Relaxed surfaces of RuIr2Te6 (C2/m)

Miller indices refer to the conventional cell with roughly a = 20.4 Å, b = 3.9 Å, c = 5.2 Å, beta = 90.1°. A slab's termination, or an adsorbate's site, needn't be the most stable one. Unless it was free, the lattice is the bulk crystal's, which may come from another functional.

A (001) slab (6 Ir, 3 Ru and 18 Te atoms), relaxed in r2SCAN with the first 9 atoms held:
27
Lattice="3.9189 0 0 1.9595 10.1536 0 0 0 28.5628" pbc="T T F"
Te 3.919 2.244 12.865
Te 1.959 5.648 12.908
Te 3.919 9.049 12.865
Ru 0 0.001 14.281
Ir 1.959 3.371 14.287
Ir 3.919 6.786 14.276
Te 1.959 1.107 15.698
Te 3.919 4.508 15.655
Te 1.959 7.912 15.698
Te 3.919 2.327 6.873
Te 1.959 5.587 7.239
Te 3.919 9.144 7.322
Ir 1.959 3.123 8.523
Ru 3.919 0.385 8.559
Ir 3.919 6.786 8.598
Te 3.919 4.424 9.854
Te 1.959 8.014 9.911
Te 1.959 1.114 10.213
Te 3.919 9.043 18.349
Te 3.919 2.142 18.652
Te 1.959 5.732 18.709
Ir 1.959 3.371 19.964
Ir 3.919 7.033 20.04
Ru 1.959 9.771 20.004
Te 1.959 1.013 21.241
Te 3.919 4.569 21.324
Te 1.959 7.829 21.69
